Relaxed crystal structures

DyCr(BO3)2 (R-3), relaxed in r2SCAN+U:
{"group": "R-3", "cell": {"a": 4.767, "c": 15.514}, "sites": [["Dy", "3a", 0, 0, 0], ["Cr", "3b", 0, 0, 0.5], ["B", "6c", 0, 0, 0.2397], ["O", "18f", 0.0301, 0.3023, 0.2429]]}
